Relaxed structures from a DFT study of these cases:
- Br in place of one Si atom in the top plane of the Mo/Si-terminated tetragonal MoSi2(110) surface
- Br in place of one Si atom 2.3 Å below the Mo/Si-terminated tetragonal MoSi2(110) surface
- Br in place of one Si atom 4.5 Å below the Mo/Si-terminated tetragonal MoSi2(110) surface

They can include metastable forms, forms that only their symmetry keeps from distorting, and reference structures, such as a clean host or a free molecule. Many lattices were held, and may come from another functional. Learned potentials proposed many of the starting structures, and made any amorphous part.

A slab (1 Br, 18 Mo and 35 Si atoms), relaxed in rev-vdW-DF2 with the first 18 atoms held:
54
Lattice="7.8727 0 0 -3.9298 6.8142 0 0 0 24.9" pbc="T T F"
Si -0.647 1.121 5.5
Mo 1.969 1.136 5.5
Si 4.585 1.15 5.5
Mo -1.965 3.407 5.5
Si 0.651 3.421 5.5
Si 3.292 3.393 5.5
Si -3.283 5.693 5.5
Si -0.642 5.664 5.5
Mo 1.974 5.678 5.5
Mo 0 0 7.773
Si 2.616 0.014 7.773
Si -1.318 2.286 7.773
Si 1.322 2.257 7.773
Mo 3.938 2.271 7.773
Si -2.612 4.529 7.773
Mo 0.004 4.543 7.773
Si 2.62 4.557 7.773
Si 1.327 6.8 7.773
Mo 1.967 1.136 10.033
Mo -1.965 3.407 10.032
Si -3.279 5.686 10.045
Mo 1.974 5.68 10.033
Si -0.649 1.125 10.053
Si 4.586 1.147 10.053
Si 0.653 3.419 10.053
Si 3.288 3.398 10.054
Si -0.645 5.67 10.054
Si 2.62 0.005 12.334
Si -1.317 2.283 12.328
Si 1.322 2.267 12.32
Mo 3.936 2.271 12.298
Si -2.617 4.538 12.318
Mo 0.006 4.545 12.298
Si 2.626 4.549 12.334
Mo -3.925 6.806 12.299
Si 1.318 6.805 12.32
Si -0.626 1.084 14.536
Mo -1.949 3.379 14.515
Si 4.58 1.146 14.617
Mo 1.981 1.156 14.554
Si 0.657 3.424 14.617
Si 3.312 3.422 14.647
Si -0.678 5.661 14.647
Mo 1.95 5.678 14.554
Si -3.264 5.659 14.668
Si -1.267 2.197 16.645
Mo -0.002 0.003 16.754
Si 1.348 2.271 16.845
Mo 3.97 2.328 16.798
Mo -0.06 4.544 16.799
Si 1.301 6.784 16.845
Si 2.636 0.096 16.881
Si 2.539 4.58 16.881
Br -2.028 3.522 18.681

A slab (1 Br, 18 Mo and 35 Si atoms), relaxed in rev-vdW-DF2 with the first 18 atoms held:
54
Lattice="7.8727 0 0 -3.9298 6.8142 0 0 0 24.9" pbc="T T F"
Si -0.647 1.121 5.5
Mo 1.969 1.136 5.5
Si 4.585 1.15 5.5
Mo -1.965 3.407 5.5
Si 0.651 3.421 5.5
Si 3.292 3.393 5.5
Si -3.283 5.693 5.5
Si -0.642 5.664 5.5
Mo 1.974 5.678 5.5
Mo 0 0 7.773
Si 2.616 0.014 7.773
Si -1.318 2.286 7.773
Si 1.322 2.257 7.773
Mo 3.938 2.271 7.773
Si -2.612 4.529 7.773
Mo 0.004 4.543 7.773
Si 2.62 4.557 7.773
Si 1.327 6.8 7.773
Si -0.648 1.123 10.049
Mo 1.968 1.137 10.031
Si 4.591 1.147 10.048
Si 3.291 3.394 10.049
Mo 5.905 3.402 10.043
Si -0.64 5.659 10.036
Mo 1.979 5.678 10.043
Si 4.589 5.687 10.048
Si 0.654 3.416 10.057
Si 2.602 0.038 12.227
Si -1.308 2.277 12.326
Si 1.323 2.256 12.341
Mo 3.946 2.267 12.324
Mo 0.012 4.529 12.282
Si 2.622 4.543 12.326
Si 5.254 4.533 12.326
Si 1.326 6.808 12.326
Mo 3.943 6.805 12.324
Mo 1.967 1.14 14.582
Si 7.228 1.114 14.641
Si 4.669 1.237 14.64
Si 0.711 3.317 14.644
Mo -1.945 3.422 14.574
Si 3.297 3.387 14.641
Mo 1.95 5.668 14.574
Si 4.472 5.664 14.64
Br -0.658 5.692 14.697
Mo 3.948 2.254 16.774
Mo 0.014 4.525 16.762
Mo -3.92 6.797 16.774
Si 1.33 2.244 16.939
Si -1.319 2.295 16.968
Si 5.261 4.487 16.99
Si 2.612 4.563 16.968
Si 1.362 6.778 16.99
Si 2.553 0.122 17.22

A slab (1 Br, 18 Mo and 35 Si atoms), relaxed in rev-vdW-DF2 with the first 18 atoms held:
54
Lattice="7.8727 0 0 -3.9298 6.8142 0 0 0 24.9" pbc="T T F"
Si -0.647 1.121 5.5
Mo 1.969 1.136 5.5
Si 4.585 1.15 5.5
Mo -1.965 3.407 5.5
Si 0.651 3.421 5.5
Si 3.292 3.393 5.5
Si -3.283 5.693 5.5
Si -0.642 5.664 5.5
Mo 1.974 5.678 5.5
Mo 0 0 7.773
Si 2.616 0.014 7.773
Si -1.318 2.286 7.773
Si 1.322 2.257 7.773
Mo 3.938 2.271 7.773
Si -2.612 4.529 7.773
Mo 0.004 4.543 7.773
Si 2.62 4.557 7.773
Si 1.327 6.8 7.773
Si -0.639 1.127 10.045
Si 4.568 1.179 9.954
Si 0.656 3.412 10.048
Si -3.278 5.684 10.048
Si -0.651 5.661 10.045
Mo 1.977 5.672 10.027
Mo 1.97 1.127 10.056
Mo -1.958 3.402 10.056
Si 3.29 3.396 10.058
Mo 3.938 2.272 12.329
Si -1.232 2.363 12.348
Mo 0.009 4.537 12.33
Si -1.424 6.792 12.348
Mo 3.946 6.807 12.33
Br 5.245 0.006 12.368
Si 1.334 2.258 12.352
Si 2.682 4.45 12.364
Si 5.254 4.519 12.352
Mo 1.983 1.129 14.59
Mo 5.907 3.392 14.59
Mo 1.972 5.681 14.604
Si -0.633 1.125 14.679
Si 0.653 3.412 14.671
Si 3.294 3.388 14.687
Si -3.276 5.687 14.671
Si -0.652 5.655 14.679
Si 4.571 1.176 14.794
Mo 3.927 2.292 16.847
Mo 0.007 4.534 16.791
Mo -3.924 6.808 16.791
Si 2.598 0.035 16.945
Si -1.327 2.311 16.945
Si 1.323 2.231 16.952
Si -2.59 4.515 16.952
Si 2.609 4.577 16.956
Si 1.347 6.766 16.979
